Relaxed structures: Ge/Si0.09375Ge0.90625 on Ge(001)

Each layer is strained to the substrate's lattice, and an alloy is one quasirandom cell.

A superlattice of the two layers (Ge90Si6), relaxed in r2SCAN:
96
Lattice="7.9903 0 0 0 7.9903 0 0 0 33.7871" pbc="T T T"
Ge 3.999 0.005 0.704
Ge 7.985 0.005 0.706
Ge 0.001 3.988 0.694
Ge 3.992 3.988 0.679
Ge 1.997 0.007 2.112
Ge 5.992 0 2.122
Ge 2 3.987 2.105
Ge 5.989 3.994 2.103
Ge 1.999 1.999 3.53
Ge 5.991 2.001 3.527
Ge 1.999 5.991 3.516
Ge 5.991 5.988 3.526
Ge 3.996 1.999 4.943
Ge 7.989 2 4.941
Ge 0.002 5.99 4.936
Ge 3.993 5.991 4.938
Ge 0.001 3.996 6.355
Ge 3.994 3.996 6.355
Ge 0.001 7.989 6.353
Ge 3.995 7.989 6.354
Ge 1.998 0 7.771
Ge 5.992 -0.001 7.769
Ge 1.998 3.995 7.77
Ge 5.993 3.996 7.769
Ge 1.999 1.999 9.186
Ge 5.992 1.999 9.184
Ge 1.999 5.991 9.186
Ge 5.992 5.992 9.184
Ge 0 1.999 10.599
Ge 3.996 2.001 10.603
Ge 0 5.992 10.597
Ge 3.997 5.989 10.602
Ge 3.998 3.997 12.027
Ge 7.989 3.997 12.015
Ge 0.001 7.989 12.008
Ge 3.995 7.989 12.011
Ge 5.994 0 13.419
Ge 1.991 3.999 13.434
Ge 6.001 3.996 13.444
Ge 1.998 7.988 13.423
Ge 1.993 1.992 14.835
Ge 6 1.985 14.846
Ge 1.992 5.999 14.849
Ge 6 6.006 14.847
Ge 3.991 1.991 16.241
Ge 0.007 1.963 16.268
Ge 3.998 6.001 16.253
Ge 7.989 6.028 16.279
Ge 4.001 3.99 17.647
Ge 7.986 3.99 17.648
Si 0.023 0.006 17.674
Ge 3.971 0.006 17.673
Si 1.971 0.002 19.026
Ge 6.02 0.029 19.048
Ge 1.998 3.995 19.045
Ge 5.994 3.967 19.07
Ge 1.992 1.967 20.422
Si 5.996 1.993 20.445
Ge 1.992 6.025 20.42
Ge 5.996 5.998 20.445
Ge 4.018 1.989 21.819
Ge 7.966 1.994 21.825
Ge 0.003 5.997 21.849
Ge 3.99 6.002 21.842
Ge 0 3.991 23.247
Ge 3.995 3.991 23.246
Ge 3.999 0.005 23.252
Ge 7.986 0.005 23.253
Ge 1.997 0.005 24.657
Ge 5.993 0 24.665
Ge 1.993 3.991 24.663
Ge 5.997 3.995 24.671
Ge 1.993 1.994 26.075
Ge 5.998 1.989 26.082
Ge 1.993 5.997 26.075
Ge 5.998 6.001 26.083
Ge 0.005 1.965 27.503
Ge 3.991 1.992 27.48
Ge 0.001 6.024 27.509
Ge 3.995 5.998 27.486
Si 0.022 0.004 28.904
Ge 3.971 0.004 28.907
Ge 3.999 3.991 28.884
Ge 7.986 3.991 28.884
Si 1.969 0.001 30.257
Ge 6.021 0.027 30.28
Ge 1.996 3.994 30.282
Ge 5.993 3.967 30.307
Ge 1.99 1.963 31.654
Si 5.997 1.99 31.678
Ge 1.99 6.027 31.655
Ge 5.997 5.999 31.681
Ge 4.018 1.983 33.048
Ge 7.965 1.991 33.061
Ge 0.004 5.997 33.087
Ge 3.988 6.005 33.075
